Relaxed surfaces of InNbB2Mo (Immm)

Miller indices refer to the conventional cell with roughly a = 3.2 Å, b = 3.1 Å, c = 82.4 Å. A slab's termination, or an adsorbate's site, needn't be the most stable one. Unless it was free, the lattice is the bulk crystal's, which may come from another functional.

A (001) slab (12 B, 6 In, 6 Mo and 6 Nb atoms), relaxed in r2SCAN+rVV10:
30
Lattice="3.1012 0 0 0 3.2011 0 0 0 53.5867" pbc="T T F"
In 0 0 7.368
In 1.551 1.601 9.788
In 1.551 1.601 12.678
Nb 0 0 14.763
B 1.551 1.601 15.61
B 0 1.601 16.553
Mo 1.551 0 17.305
Nb 0 1.601 19.087
B 1.551 0 19.869
B 0 0 20.878
Mo 1.551 1.601 21.601
Nb 0 0 23.411
B 1.551 1.601 24.2
B 0 1.601 25.189
Mo 1.551 0 25.908
Mo 0 1.601 27.679
B 1.551 0 28.398
B 0 0 29.386
Nb 1.551 1.601 30.175
Mo 0 0 31.986
B 1.551 1.601 32.709
B 0 1.601 33.718
Nb 1.551 0 34.5
Mo 0 1.601 36.282
B 1.551 0 37.034
B 0 0 37.977
Nb 1.551 1.601 38.823
In 0 0 40.909
In 0 0 43.799
In 1.551 1.601 46.219

A (112) slab (60 B, 30 In, 30 Mo and 30 Nb atoms), relaxed in r2SCAN+rVV10:
150
Lattice="4.4569 0 0 -0.0706 41.9253 0 0 0 25.6256" pbc="T T F"
B 4.327 23.817 7.445
Nb 2.085 24.534 7.475
B 2.088 26.909 7.64
B 1.019 11.18 7.773
Mo 4.321 26.261 7.764
Mo 3.222 11.819 7.944
Nb 1.022 13.573 7.868
B 3.262 14.268 7.916
B 4.356 32.121 8.052
Nb 2.072 32.973 8.099
In 4.384 35.096 8.089
In 4.38 38.19 8.145
B 3.248 22.661 8.228
In 2.161 40.393 8.215
B 1.019 19.672 8.287
In 0.003 7.088 8.491
Mo 3.254 20.287 8.493
Mo 1.02 22.036 8.497
B 1.044 28.075 8.472
In 2.308 1.612 8.579
In 0.081 4.003 8.59
Nb 2.14 9.278 8.685
B 4.412 10.101 8.682
B 2.206 15.342 8.843
Nb 3.256 28.667 8.822
B -0.017 18.382 8.906
B 3.237 31.124 8.867
Mo 1.02 30.491 9.056
Mo 4.421 15.902 9.173
Nb 2.186 17.753 9.197
B 2.147 23.661 9.64
Nb 4.366 24.406 9.711
Mo 2.142 26.149 9.851
B 4.374 26.866 9.89
B 3.308 10.901 9.968
Mo 1.066 11.672 10.026
Nb 3.306 13.4 10.096
B 1.088 14.151 10.119
B 2.167 32.105 10.205
Nb 4.385 32.932 10.277
In 2.177 34.994 10.338
In 2.152 37.936 10.448
B 3.296 19.423 10.491
Mo 1.052 20.115 10.572
Mo 3.277 21.865 10.615
In -0.059 40.369 10.579
In 2.256 6.999 10.706
B 1.063 22.567 10.693
In 0.102 1.535 10.776
In 2.34 4.01 10.864
Nb 0.018 9.07 10.886
B 2.228 9.863 10.973
B 3.311 27.825 11.001
Nb 1.079 28.564 11.055
Mo 3.308 30.343 11.19
B 1.094 31.096 11.248
B 0.013 15.1 11.286
Mo 2.231 15.8 11.336
Nb 0.006 17.583 11.422
B 2.237 18.341 11.476
B -0.014 23.488 11.903
Nb 2.207 24.252 11.943
Mo -0.02 26.018 12.057
B 2.221 26.722 12.106
B 1.144 10.743 12.168
Mo 3.362 11.5 12.213
Nb 1.142 13.26 12.327
B 3.379 14.014 12.375
B 0.003 31.95 12.427
Nb 2.222 32.804 12.489
In 0 34.854 12.639
In -0.062 37.759 12.601
B 1.152 19.268 12.701
Mo 3.375 19.974 12.741
In 2.179 40.284 12.746
In 2.349 1.405 12.88
Mo 1.153 21.714 12.884
B 3.375 22.421 12.925
In 0.132 3.929 13.025
In 0.07 6.835 12.987
Nb 2.306 8.885 13.137
B 0.067 9.738 13.199
B 1.148 27.674 13.25
Nb 3.386 28.428 13.298
Mo 1.165 30.189 13.413
B 2.307 14.967 13.52
B 3.384 30.946 13.458
Mo 0.091 15.671 13.568
Nb 2.321 17.437 13.682
B 0.084 18.2 13.722
B 2.291 23.348 14.15
Nb 0.064 24.105 14.204
Mo 2.297 25.889 14.289
B 0.057 26.588 14.34
B 3.434 10.592 14.378
Mo 1.219 11.346 14.435
Nb 3.448 13.124 14.57
B 1.217 13.863 14.625
B 2.299 31.826 14.652
Nb 0.053 32.619 14.74
In 2.188 37.679 14.761
In -0.032 40.153 14.85
B 3.465 19.122 14.933
In 2.271 34.689 14.92
In 0.13 1.319 15.046
Mo 1.251 19.824 15.011
Mo 3.476 21.573 15.054
B 1.231 22.265 15.135
In 2.375 3.753 15.178
In 2.35 6.694 15.288
Nb 0.143 8.757 15.349
B 2.36 9.584 15.42
B 3.44 27.538 15.507
Nb 1.222 28.288 15.529
Mo 3.462 30.017 15.6
B 0.154 14.823 15.735
B 1.219 30.787 15.657
Mo 2.386 15.54 15.775
Nb 0.162 17.283 15.914
B 2.38 18.027 15.986
Nb 2.341 23.936 16.428
Mo 0.107 25.786 16.453
Mo 3.508 11.197 16.569
B 0.088 23.306 16.72
B 1.29 10.564 16.759
Nb 1.272 13.022 16.804
B 2.322 26.346 16.783
B 0.115 31.588 16.944
Nb 2.387 32.411 16.941
In -0.01 37.685 17.035
In 2.219 40.076 17.047
Mo 3.508 19.653 17.128
Mo 1.273 21.402 17.133
In 0.068 34.6 17.134
B 3.483 13.614 17.154
B 3.509 22.017 17.339
In 2.366 1.296 17.41
B 1.28 19.028 17.398
In 0.148 3.499 17.48
In 0.144 6.592 17.537
Nb 2.456 8.716 17.527
B 0.171 9.568 17.574
B 1.266 27.421 17.71
Mo 1.305 29.869 17.682
Nb 3.506 28.116 17.757
Mo 0.206 15.428 17.861
B 3.509 30.509 17.852
B 2.44 14.779 17.986
Nb 2.443 17.154 18.151
B 0.2 17.872 18.18

A (1 1 12) slab (60 B, 30 In, 30 Mo and 30 Nb atoms), relaxed in r2SCAN+rVV10 with the first 80 atoms held:
150
Lattice="4.4569 0 0 1.8049 43.9473 0 0 0 28.7027" pbc="T T F"
Mo 1.381 23.12 11.711
B 2.46 26.88 11.742
Nb 1.452 15.933 11.754
B 3.68 16.734 12.01
Nb 4.759 20.389 12.008
Mo 4.689 27.562 11.96
B 1.311 31.215 11.957
In 3.822 2.366 12.1
B 2.531 21.133 12.245
Nb 3.539 31.968 12.197
B 4.618 35.683 12.214
Nb 3.61 24.849 12.262
In 1.522 10.503 12.359
B 3.469 40.082 12.449
B 1.381 25.601 12.502
Mo 2.46 29.254 12.499
Nb 2.39 36.428 12.451
B 4.689 29.937 12.717
Mo 5.768 33.696 12.748
Nb 5.697 40.884 12.705
In 1.593 4.639 12.825
B 3.539 34.384 12.968
Mo 4.618 38.128 12.994
In 1.522 13.277 13.245
B 2.39 38.845 13.223
In 3.469 42.862 13.336
B 2.601 17.294 13.358
Mo 4.83 18.011 13.587
B 1.452 21.755 13.613
In 1.593 7.553 13.756
Mo 3.68 22.443 13.832
Nb 3.751 15.255 13.876
B 4.759 26.202 13.863
B 1.522 16.057 14.132
Nb 2.601 19.711 14.129
Mo 2.531 26.885 14.081
B 3.61 30.538 14.078
In 1.664 1.689 14.222
Nb 1.381 31.29 14.319
B 2.46 35.006 14.336
B 4.83 20.456 14.367
Nb 1.452 24.171 14.384
In 3.822 9.825 14.481
B 3.68 24.924 14.624
Mo 4.759 28.577 14.621
Nb 4.689 35.75 14.573
B 5.768 39.405 14.571
B 2.531 29.259 14.839
Nb 3.539 40.207 14.827
In 3.892 3.961 14.947
Mo 3.61 33.019 14.87
B 5.838 33.707 15.09
Mo 2.46 37.451 15.116
B 4.689 38.167 15.345
In 3.822 12.6 15.367
B 4.9 16.617 15.48
In 5.768 42.185 15.458
Mo 2.672 17.334 15.709
B 3.751 21.077 15.735
In 3.892 6.876 15.877
Nb 1.593 14.578 15.998
Mo 1.522 21.766 15.954
B 2.601 25.525 15.985
Mo 4.83 26.208 16.203
B 1.452 29.861 16.2
In 3.963 1.012 16.344
B 3.822 15.38 16.254
Nb 4.9 19.034 16.251
Nb 3.68 30.613 16.44
B 2.672 19.778 16.489
Nb 3.751 23.494 16.506
B 4.759 34.329 16.457
In 1.664 9.148 16.603
B 1.522 24.246 16.746
Mo 2.601 27.899 16.743
Nb 2.531 35.073 16.695
B 3.61 38.727 16.693
Nb 5.838 39.529 16.948
B 4.83 28.582 16.961
Mo 1.452 32.341 16.992
In 3.685 9.708 7.419
In 1.454 11.827 8.298
In 1.454 14.683 8.954
B 2.478 18.775 9.248
B 1.335 23.216 9.438
In 1.5 8.813 9.543
Mo 4.685 19.354 9.539
Nb 3.581 16.7 9.666
B 4.735 21.819 9.713
B 4.644 27.669 9.685
B 1.411 17.503 9.839
Mo 3.574 23.786 9.753
Nb 2.497 21.118 9.885
B 3.497 31.967 9.874
B 3.58 26.271 9.977
Mo 2.424 28.24 10.038
Nb 1.345 25.54 10.127
Nb 5.708 32.653 10.101
B 2.342 36.381 10.131
In 3.712 11.164 10.327
B 2.41 30.645 10.337
Nb 4.553 37.048 10.318
Mo 4.642 29.951 10.447
B 5.665 40.575 10.359
B 5.729 35.057 10.625
Nb 3.375 41.407 10.608
Mo 3.5 34.38 10.708
B 4.537 39.435 10.929
Mo 2.323 38.74 10.964
In 3.703 13.972 11.057
In 5.666 43.432 11.087
B 4.768 17.974 11.273
Mo 2.519 18.705 11.532
B 3.612 22.453 11.515
In 3.768 8.145 11.604
In 1.717 3.369 17.099
B 3.678 33.008 17.187
Mo 4.771 36.757 17.171
B 2.522 37.487 17.43
In 1.624 12.03 17.616
In 3.587 41.49 17.646
Mo 4.968 16.721 17.738
B 2.753 16.027 17.773
Mo 3.79 21.082 17.994
Nb 3.915 14.055 18.095
B 1.561 20.404 18.078
B 1.625 14.887 18.343
Mo 2.648 25.511 18.256
In 1.773 0.351 18.375
Nb 2.737 18.414 18.384
B 4.88 24.816 18.366
B 4.948 19.081 18.572
Nb 1.582 22.809 18.602
Nb 1.489 29.921 18.576
Mo 4.866 27.222 18.665
B 3.71 29.191 18.726
B 3.793 23.494 18.829
Nb 4.793 34.344 18.817
Mo 3.717 31.676 18.949
B 5.879 37.959 18.864
B 2.646 27.793 19.018
B 2.556 33.642 18.989
Nb 3.709 38.761 19.037
In 3.986 2.701 19.16
Mo 2.606 36.108 19.164
B 1.498 32.246 19.265
B 4.812 36.687 19.455
In 5.836 40.779 19.748
In 5.837 43.635 20.405
In 1.8 1.806 21.284

A (1 1 10) slab (60 B, 30 In, 30 Mo and 30 Nb atoms), relaxed in r2SCAN+rVV10 with the first 62 atoms held:
150
Lattice="4.4569 0 0 -0.353 43.322 0 0 0 26.9085" pbc="T T F"
Nb 1.381 38.726 11.165
Nb 1.593 13.758 11.438
Nb 0.444 18.221 11.473
Nb 3.751 22.688 11.509
Mo 2.601 27.1 11.53
Mo 1.452 31.548 11.561
Mo 0.302 35.987 11.589
In 3.892 6.059 11.695
B 3.822 14.571 11.654
B 2.672 18.976 11.674
B 1.522 23.451 11.712
B 0.373 27.792 11.714
B 3.68 32.247 11.747
In 3.61 40.732 11.699
B 2.531 36.714 11.783
In 1.664 8.364 12.308
In 3.963 0.225 12.448
B 2.743 15.196 12.973
B 1.593 19.664 13.009
B 0.444 24.118 13.042
B 3.751 28.46 13.044
In 1.734 2.53 13.061
In 1.664 11.178 13.057
B 2.601 32.935 13.082
B 1.452 37.34 13.102
Mo 0.514 15.923 13.167
Mo 3.822 20.362 13.195
Mo 2.672 24.811 13.226
Nb 1.522 29.223 13.247
Nb 0.373 33.69 13.283
Nb 3.68 38.153 13.318
Nb 3.892 13.185 13.591
Nb 2.743 17.648 13.625
Nb 1.593 22.115 13.661
Mo 0.444 26.527 13.682
Mo 3.751 30.976 13.713
Mo 2.601 35.415 13.742
In 1.734 5.486 13.847
B 1.664 13.998 13.807
B 0.514 18.403 13.826
B 3.822 22.878 13.864
B 2.672 27.22 13.867
B 1.522 31.674 13.899
B 0.373 36.142 13.935
In 1.452 40.16 13.852
In 3.963 7.791 14.461
In 1.452 42.974 14.6
B 0.585 14.624 15.126
In 4.033 1.957 15.213
In 3.963 10.606 15.209
B 3.892 19.091 15.162
B 2.743 23.546 15.194
B 1.593 27.887 15.197
B 0.444 32.362 15.235
Mo 2.813 15.351 15.319
Mo 1.664 19.79 15.347
B 3.751 36.767 15.254
Mo 0.514 24.239 15.379
Nb 3.822 28.65 15.4
Nb 2.672 33.117 15.436
Nb 1.522 37.58 15.47
Nb 1.734 12.613 15.743
In 3.828 7.251 7.425
In 1.611 9.476 8.177
In 1.594 12.363 8.693
B 2.615 16.481 8.799
B 1.472 20.928 8.798
B 0.324 25.386 8.833
B 3.639 29.685 8.792
B 2.483 34.104 8.824
B 1.351 38.297 8.841
Nb 1.389 30.382 8.967
Nb 0.237 34.781 8.967
Mo 0.364 17.072 9.06
B 0.415 19.545 9.122
Mo 3.708 21.511 9.075
Mo 2.559 25.967 9.147
Nb 3.509 39.155 9.061
B 3.72 24.001 9.162
Nb 3.718 14.421 9.309
Nb 2.636 18.852 9.325
B 2.549 28.393 9.324
Nb 1.483 23.285 9.359
B 1.411 32.809 9.382
In 1.632 6.467 9.543
B 1.551 15.239 9.453
Mo 0.323 27.702 9.462
Mo 3.639 32.132 9.492
Mo 2.46 36.496 9.535
B 0.216 37.194 9.465
In 1.36 41.27 9.511
In 1.695 0.94 10.224
In 3.862 8.902 10.22
In 3.93 3.073 10.636
In 3.841 11.77 10.832
B 0.45 15.771 10.855
B 3.749 20.26 10.89
B 2.596 24.707 10.92
B 1.467 29.07 10.884
B 0.314 33.516 10.908
B 3.606 37.899 10.944
Mo 2.659 16.517 11.082
Mo 1.52 20.943 11.098
Mo 0.351 25.378 11.14
Nb 3.675 29.811 11.125
Nb 2.531 34.25 11.151
Nb 0.584 17.088 15.758
Nb 3.897 21.527 15.784
Mo 2.764 25.96 15.769
Mo 1.596 30.395 15.81
Mo 0.457 34.821 15.827
B 3.966 13.439 15.965
B 2.802 17.822 16.001
B 1.649 22.268 16.025
B 0.519 26.631 15.989
B 3.823 31.078 16.018
B 2.666 35.567 16.054
In 3.731 39.568 16.076
In 3.996 4.944 16.272
In 1.773 7.076 16.684
In 3.711 42.436 16.688
In 1.837 1.55 17.366
In 1.755 10.068 17.398
B 2.9 14.144 17.444
Mo 0.655 14.842 17.374
Mo 3.933 19.206 17.416
Mo 2.792 23.636 17.447
B 1.704 18.529 17.527
Nb 1.632 28.053 17.549
B 1.565 36.1 17.455
B 0.567 22.945 17.584
Nb 0.48 32.486 17.583
Nb 3.854 36.917 17.6
B 3.853 27.338 17.747
Nb 4.063 12.183 17.847
Mo 0.557 25.371 17.761
Mo 3.864 29.827 17.833
B 2.7 31.793 17.786
Mo 2.752 34.266 17.848
Nb 2.879 16.557 17.941
Nb 1.727 20.956 17.941
B 1.764 13.041 18.067
B 0.632 17.234 18.085
B 3.933 21.653 18.116
B 2.792 25.952 18.075
B 1.644 30.41 18.11
B 0.5 34.857 18.109
In 1.522 38.975 18.216
In 1.504 41.863 18.731
In 4.097 0.765 19.484

A (1 1 12) slab (60 B, 30 In, 30 Mo and 30 Nb atoms), relaxed in r2SCAN+rVV10 with the first 56 atoms held:
150
Lattice="4.4569 0 0 1.8049 43.9473 0 0 0 25.4809" pbc="T T F"
In 1.946 6.439 10.748
Nb 2.813 32.364 10.84
B 3.892 36.018 10.838
B 1.805 21.537 10.891
Mo 2.884 25.19 10.889
B 5.112 25.873 11.106
Mo 1.734 29.632 11.137
Nb 1.664 36.82 11.094
In 2.017 0.575 11.214
B 3.963 30.32 11.357
Mo 5.042 34.064 11.383
In 1.946 9.213 11.634
B 2.813 34.781 11.612
B 3.025 13.23 11.747
In 3.892 38.798 11.725
Mo 0.797 13.947 11.976
B 1.875 17.691 12.002
In 2.017 3.489 12.145
Mo 4.104 18.379 12.222
Nb 4.175 11.191 12.265
B 5.183 22.138 12.252
B 1.946 11.993 12.521
Nb 3.025 15.647 12.519
Mo 2.954 22.821 12.47
B 4.033 26.474 12.468
In 3.892 41.573 12.611
Nb 1.805 27.226 12.708
B 2.884 30.942 12.725
B 0.797 16.392 12.756
Nb 1.875 20.107 12.773
In 4.245 5.761 12.87
B 4.104 20.86 13.013
Mo 5.183 24.513 13.01
Nb 5.112 31.687 12.962
B 1.734 35.341 12.96
B 2.954 25.196 13.228
Nb 3.963 36.143 13.216
Mo 4.033 28.955 13.259
In 6.121 43.845 13.336
B 1.805 29.643 13.479
Mo 2.884 33.387 13.505
B 5.112 34.103 13.734
In 4.245 8.536 13.756
In 1.734 38.121 13.847
B 0.867 12.553 13.869
Mo 3.096 13.27 14.098
B 4.175 17.013 14.124
In 4.316 2.812 14.267
Mo 1.946 17.702 14.343
Nb 2.017 10.514 14.387
B 3.025 21.461 14.374
B 4.245 11.316 14.643
Nb 0.867 14.97 14.64
Mo 5.253 22.144 14.592
B 1.875 25.797 14.589
In 1.734 40.895 14.733
In 1.834 10.846 7.289
B 2.907 14.748 7.625
In 1.949 4.914 7.794
B 1.763 19.183 7.841
Mo 0.654 15.319 7.913
Nb 4.025 12.675 8.014
B 5.164 17.788 8.093
Mo 3.995 19.749 8.143
B 5.065 23.626 8.106
B 1.844 13.464 8.218
In 3.847 43.408 8.247
Nb 2.928 17.085 8.257
B 3.922 27.912 8.281
B 4.009 22.225 8.354
Mo 2.844 24.187 8.45
Nb 1.772 21.506 8.521
Nb 1.673 28.6 8.489
B 2.768 32.323 8.516
In 4.178 7.08 8.599
B 2.833 26.596 8.749
Nb 4.977 32.994 8.699
B 1.636 36.52 8.753
In 4.269 1.514 8.862
Mo 5.064 25.9 8.851
B 1.695 31.003 9.018
Nb 3.799 37.356 9.008
Mo 3.923 30.319 9.098
B 4.96 35.38 9.321
In 4.118 9.954 9.408
Mo 2.747 34.681 9.352
In 1.639 39.401 9.523
B 0.738 13.937 9.655
Mo 2.946 14.659 9.912
B 4.035 18.413 9.9
In 4.193 4.257 10.057
Nb 1.893 11.919 10.125
Mo 1.806 19.076 10.144
B 2.876 22.84 10.161
B 1.75 27.192 10.341
In 6.056 42.312 10.3
B 4.113 12.677 10.379
Nb 0.737 16.368 10.35
Mo 5.092 23.493 10.412
B 2.964 17.094 10.602
Nb 4.037 20.796 10.607
Nb 3.959 27.92 10.617
B 5.054 31.634 10.579
B 3.084 15.7 14.902
Nb 4.178 19.414 14.864
Nb 4.1 26.538 14.874
B 5.174 30.24 14.878
B 1.93 20.142 15.14
Mo 3.046 23.841 15.069
Nb 2.943 30.966 15.131
B 4.025 34.657 15.102
In 2.082 5.022 15.181
B 5.261 24.494 15.32
Mo 1.875 28.258 15.336
Nb 1.788 35.415 15.356
In 3.944 43.077 15.424
B 4.103 28.921 15.581
Mo 5.191 32.675 15.569
B 2.942 33.397 15.826
In 2.041 7.933 15.958
Mo 0.933 12.653 16.129
In 4.02 37.38 16.073
B 3.177 11.954 16.16
Mo 4.214 17.015 16.383
Nb 4.338 9.978 16.473
B 1.985 16.331 16.463
In 2.064 1.872 16.618
Mo 3.074 21.434 16.63
B 2.044 10.814 16.728
B 5.305 20.738 16.732
Nb 3.16 14.34 16.782
In 3.959 40.254 16.882
B 0.912 15.011 16.965
Nb 2.008 18.734 16.992
Mo 5.294 23.147 17.031
Nb 1.908 25.828 16.96
B 4.129 25.109 17.127
In 4.29 3.926 17.234
B 4.215 19.422 17.2
Nb 5.209 30.249 17.224
Mo 4.143 27.585 17.338
B 1.836 33.87 17.263
B 3.072 23.708 17.375
B 2.973 29.546 17.388
Nb 4.112 34.659 17.467
B 1.917 28.151 17.64
Mo 3.027 32.015 17.568
In 6.188 42.42 17.686
B 5.23 32.586 17.856
In 1.847 36.488 18.191

A (118) slab (60 B, 30 In, 30 Mo and 30 Nb atoms), relaxed in r2SCAN+rVV10 with the first 54 atoms held:
150
Lattice="4.4569 0 0 1.9461 42.8036 0 0 0 25.3725" pbc="T T F"
Mo 0.797 13.277 10.711
Mo 5.183 23.893 10.692
In 1.946 8.532 10.839
B 2.954 24.594 10.842
In 6.191 40.365 10.782
Nb 1.875 19.486 10.893
Nb 3.025 15.022 11.082
B 4.104 20.258 11.058
B 0.797 15.787 11.245
Nb 4.175 10.563 11.272
In 3.963 42.698 11.279
B 1.946 11.386 11.447
B 4.033 34.199 11.747
In 2.017 2.887 11.915
B 5.183 29.799 11.949
Nb 1.805 35.022 11.922
B 1.875 25.327 12.136
Nb 2.954 30.563 12.112
Nb 4.104 26.1 12.301
In 4.245 5.22 12.412
B 3.025 20.991 12.352
In 4.033 37.053 12.355
B 4.175 16.541 12.544
Mo 5.253 21.693 12.501
Mo 5.183 32.309 12.483
B 2.954 33.044 12.64
B 0.867 12.077 12.733
Mo 1.946 17.248 12.694
Mo 1.875 27.874 12.678
B 4.104 28.581 12.829
Mo 3.096 12.813 12.889
Mo 3.025 23.429 12.871
In 4.245 8.068 13.018
B 5.253 24.13 13.02
In 4.033 39.902 12.961
Nb 4.175 19.022 13.072
B 1.946 19.794 13.236
Nb 0.867 14.559 13.261
B 3.096 15.323 13.423
Nb 2.017 10.1 13.45
In 6.262 42.235 13.457
B 4.245 10.923 13.625
B 1.875 33.735 13.926
In 4.316 2.423 14.094
B 3.025 29.335 14.128
Nb 4.104 34.558 14.101
B 4.175 24.864 14.315
Nb 5.253 30.099 14.291
B 5.324 20.528 14.531
Nb 1.946 25.636 14.479
In 1.875 36.59 14.533
In 2.087 4.756 14.59
Mo 3.096 21.229 14.68
Mo 3.025 31.845 14.662
B 3.931 34.905 7.43
In 1.962 3.79 7.559
B 5.067 30.729 7.631
Nb 1.64 35.749 7.58
Nb 2.821 31.409 7.737
B 1.764 26.325 7.824
In 3.946 37.841 7.852
Nb 3.971 27.028 7.959
In 4.192 6.014 8.145
B 2.906 22.04 8.085
B 2.804 33.831 8.123
Mo 5.049 33.139 8.224
B 4.055 17.585 8.275
B 3.996 29.465 8.255
Mo 5.142 22.635 8.369
B 5.132 25.063 8.423
Mo 1.765 28.798 8.398
B 0.747 13.126 8.462
Mo 1.836 18.182 8.522
B 1.846 20.672 8.479
In 3.935 40.861 8.544
In 4.168 8.971 8.647
Mo 2.905 24.383 8.597
Mo 2.951 13.74 8.708
B 3 16.218 8.662
Nb 4.066 19.969 8.717
In 4.218 0.225 8.799
Nb 0.762 15.536 8.898
Nb 1.849 11.083 9.105
B 4.132 11.919 9.192
B 1.736 34.617 9.559
B 2.895 30.255 9.745
Nb 3.963 35.415 9.738
In 4.225 3.165 9.788
B 4.048 25.824 9.946
Nb 5.114 30.994 9.95
Nb 1.8 26.574 10.148
In 1.749 37.477 10.077
In 1.983 5.656 10.236
B 5.177 21.472 10.205
Mo 2.885 32.726 10.296
B 1.873 17.024 10.397
Mo 2.933 22.152 10.39
Mo 4.029 28.328 10.484
B 5.123 33.478 10.472
B 3.037 12.535 10.573
Mo 4.102 17.718 10.571
B 1.813 29.036 10.642
B 2.009 16.086 14.731
Mo 4.176 27.404 14.802
B 5.241 32.586 14.8
B 3.155 11.643 14.901
Mo 4.25 16.794 14.888
Mo 5.345 22.97 14.983
B 1.948 28.097 14.976
Mo 0.936 12.395 15.077
In 1.838 39.465 15.136
Nb 2.022 18.547 15.224
B 3.101 23.65 15.168
In 2.073 7.644 15.296
Nb 3.165 14.128 15.423
B 4.231 19.297 15.426
Nb 4.315 9.707 15.634
B 0.926 14.867 15.628
In 4.054 41.956 15.585
B 2.086 10.505 15.813
B 4.146 33.202 16.18
Nb 1.972 34.038 16.268
Nb 3.059 29.586 16.474
In 2.114 2.093 16.574
Nb 4.212 25.152 16.656
B 5.279 28.904 16.711
Mo 5.327 31.382 16.664
In 4.111 36.151 16.725
In 4.344 4.26 16.828
Mo 5.373 20.739 16.776
B 3.147 20.058 16.949
B 1.975 24.45 16.893
Mo 1.986 26.939 16.851
B 3.075 31.995 16.91
Mo 2.056 16.323 16.975
Mo 3.137 22.486 17.004
Mo 3.23 11.982 17.148
B 4.283 15.657 17.118
B 4.223 27.537 17.097
B 1.017 11.291 17.249
In 4.086 39.107 17.228
B 5.372 23.082 17.288
Nb 4.308 18.093 17.413
In 4.332 7.281 17.52
B 2.058 18.797 17.548
Nb 1.001 13.713 17.636
B 3.212 14.393 17.741
Nb 2.181 9.373 17.792
In 6.316 41.332 17.813
B 4.348 10.217 17.943

A (116) slab (60 B, 30 In, 30 Mo and 30 Nb atoms), relaxed in r2SCAN+rVV10 with the first 60 atoms held:
150
Lattice="4.4569 0 0 -0.2118 42.396 0 0 0 26.6499" pbc="T T F"
B 2.017 15.881 11.293
Mo 0.867 22.777 11.265
In 4.316 2.213 11.367
Mo 4.245 16.594 11.406
B 3.096 23.485 11.378
In 2.087 4.568 11.742
B 3.166 11.433 11.71
Nb 2.017 18.386 11.692
Mo 0.938 12.176 11.829
B 4.245 19.166 11.817
B 4.175 33.124 11.789
Nb 1.946 33.955 11.922
Nb 3.166 13.938 12.11
In 2.087 7.444 12.201
B 0.938 14.71 12.233
B 0.867 28.739 12.217
In 4.175 36.005 12.249
Nb 3.096 29.511 12.34
Nb 4.316 9.495 12.529
B 2.017 24.284 12.634
Mo 0.867 31.273 12.621
B 2.087 10.326 12.661
B 3.096 32.016 12.74
In 4.175 38.881 12.708
Nb 4.245 25.063 12.758
Mo 2.017 26.855 13.044
B 3.166 19.965 13.072
In 1.946 41.236 13.084
Mo 0.938 20.672 13.185
B 4.245 27.568 13.158
B 4.316 15.53 13.492
Mo 3.166 22.426 13.465
In 2.158 1.862 13.566
Mo 2.087 16.243 13.606
B 0.938 23.134 13.578
In 4.386 4.217 13.942
B 1.008 11.082 13.91
Nb 4.316 18.035 13.892
Mo 3.237 11.825 14.028
B 2.087 18.815 14.016
B 2.017 32.773 13.989
Nb 4.245 33.604 14.121
Nb 1.008 13.587 14.31
In 4.386 7.093 14.401
B 3.237 14.359 14.433
B 3.166 28.388 14.417
In 2.017 35.654 14.448
Nb 0.938 29.16 14.54
Nb 2.158 9.143 14.728
B 4.316 23.932 14.833
Mo 3.166 30.922 14.821
B 4.386 9.974 14.861
B 0.938 31.665 14.94
In 2.017 38.53 14.907
Nb 2.087 24.712 14.958
Mo 4.316 26.504 15.244
B 1.008 19.614 15.272
In 4.245 40.885 15.283
Mo 3.237 20.321 15.385
B 2.087 27.217 15.357
B 4.072 33.601 7.44
Nb 1.784 34.448 7.532
In 4.087 36.548 7.672
B 0.75 29.446 7.857
Nb 2.961 30.128 7.927
B 2.948 32.564 8.189
B 1.904 25.059 8.278
Mo 0.735 31.882 8.325
In 4.123 39.648 8.253
Nb 4.112 25.768 8.377
B 4.137 28.215 8.545
Mo 1.906 27.558 8.723
In 1.906 41.889 8.664
B 3.046 20.794 8.756
B 0.816 23.829 8.939
Mo 0.826 21.403 9.01
In 2.064 2.598 9.085
B 4.198 16.349 9.147
Mo 3.047 23.159 9.147
B 1.988 19.445 9.211
In 4.283 4.755 9.343
Mo 1.976 16.965 9.369
Nb 4.207 18.758 9.487
B 0.889 11.898 9.59
B 3.137 15.012 9.64
B 1.878 33.427 9.579
Nb 4.102 34.232 9.72
Mo 3.089 12.532 9.797
Nb 0.9 14.327 9.893
In 1.886 36.282 9.918
In 4.309 7.741 9.994
B 3.036 29.082 9.993
Nb 0.797 29.831 10.16
Nb 1.987 9.893 10.339
B 4.268 10.737 10.379
B 4.188 24.667 10.424
Mo 3.026 31.578 10.415
In 1.916 39.182 10.545
Nb 1.94 25.427 10.586
B 0.807 32.337 10.552
Mo 4.17 27.195 10.831
B 0.861 20.332 10.903
In 4.149 41.58 10.919
B 1.954 27.91 10.951
Mo 3.074 21.022 11.052
Mo 1.03 22.076 15.598
In 4.411 1.518 15.731
B 2.15 15.188 15.699
B 3.243 22.766 15.747
Mo -0.066 15.903 15.819
In 2.188 3.916 16.105
B 3.297 10.761 16.098
Nb 2.164 17.671 16.064
Mo 1.078 11.52 16.235
B -0.084 18.431 16.226
B 4.292 32.361 16.271
Nb 2.117 33.205 16.311
Nb 3.307 13.268 16.49
In 2.218 6.816 16.731
B 1.068 14.016 16.657
In 4.252 35.357 16.656
Nb 3.204 28.771 16.757
Nb 0.001 8.866 16.93
Mo 1.014 30.566 16.853
B 0.967 28.086 17.01
B 2.226 9.671 17.071
B 3.215 31.2 17.06
Nb -0.103 24.34 17.163
Mo 2.128 26.133 17.28
In -0.179 38.343 17.307
B 2.116 23.653 17.439
Mo 1.057 19.939 17.503
B -0.094 26.75 17.503
Mo 3.278 21.695 17.64
In 2.04 40.5 17.565
B 3.288 19.269 17.711
Mo 2.198 15.54 17.927
B 1.058 22.304 17.894
In 2.198 1.209 17.986
B -0.033 14.883 18.105
Mo 3.369 11.217 18.325
Nb -0.008 17.33 18.273
In 4.438 3.45 18.397
B 2.2 18.039 18.372
B 1.156 10.534 18.461
Nb 1.143 12.97 18.723
B 3.354 13.653 18.793
In 0.017 6.551 18.978
Nb 2.32 8.65 19.118
B 0.032 9.497 19.21
